Relaxed crystal structures

Li5TlSn (R3m), relaxed in r2SCAN:
{"group": "R3m", "cell": {"a": 4.699, "c": 20.072}, "sites": [["Li", "3a", 0, 0, 0], ["Li", "3a", 0, 0, 0.1363], ["Li", "3a", 0, 0, 0.291], ["Li", "3a", 0, 0, 0.4307], ["Li", "3a", 0, 0, 0.5765], ["Tl", "3a", 0, 0, 0.8612], ["Sn", "3a", 0, 0, 0.7145]]}

Li5Sn (F-43m), relaxed in r2SCAN:
{"group": "F-43m", "cell": {"a": 7.482}, "sites": [["Sn", "4a", 0, 0, 0], ["Li", "4c", 0.25, 0.25, 0.25], ["Li", "16e", 0.6262, 0.6262, 0.6262]]}

Li2Sn (P6/mmm), relaxed in r2SCAN:
{"group": "P6/mmm", "cell": {"a": 4.656, "c": 2.982}, "sites": [["Li", "2c", "1/3", "2/3", 0], ["Sn", "1b", 0, 0, 0.5]]}

Li7Sn2 (Imma), relaxed in r2SCAN:
{"group": "Imma", "cell": {"a": 5.818, "b": 4.694, "c": 24.026}, "sites": [["Sn", "4e", 0, 0.25, 0.0856], ["Sn", "4e", 0, 0.25, 0.7393], ["Li", "4e", 0, 0.25, 0.4173], ["Li", "8i", 0.2174, 0.25, 0.9732], ["Li", "8i", 0.2359, 0.25, 0.1954], ["Li", "8i", 0.226, 0.25, 0.8609]]}

Li7TlSn (Imma), relaxed in r2SCAN:
{"group": "Imma", "cell": {"a": 5.858, "b": 4.691, "c": 24.135}, "sites": [["Sn", "4e", 0, 0.25, 0.0848], ["Tl", "4e", 0, 0.25, 0.7359], ["Li", "4e", 0, 0.25, 0.4146], ["Li", "8i", 0.2171, 0.25, 0.9726], ["Li", "8i", 0.2349, 0.25, 0.1947], ["Li", "8i", 0.2226, 0.25, 0.8617]]}

Li5Sn (Immm), relaxed in r2SCAN:
{"group": "Immm", "cell": {"a": 5.763, "b": 8.156, "c": 13.614}, "sites": [["Sn", "2a", 0, 0, 0], ["Sn", "4j", 0.5, 0, 0.3186], ["Li", "2b", 0, 0.5, 0.5], ["Li", "4i", 0, 0, 0.345], ["Li", "8n", 0.2213, 0.3377, 0], ["Li", "16o", 0.2375, 0.1689, 0.1636]]}

Li5Tl (F-43m), relaxed in r2SCAN:
{"group": "F-43m", "cell": {"a": 7.637}, "sites": [["Tl", "4a", 0, 0, 0], ["Li", "4c", 0.25, 0.25, 0.25], ["Li", "16e", 0.6263, 0.6263, 0.6263]]}

Li4Sn (Imma), relaxed in r2SCAN:
{"group": "Imma", "cell": {"a": 4.598, "b": 5.711, "c": 14.159}, "sites": [["Sn", "4e", 0, 0.25, 0.1133], ["Li", "4e", 0, 0.25, 0.9098], ["Li", "4b", 0, 0, 0.5], ["Li", "8h", 0, 1.0212, 0.2991]]}
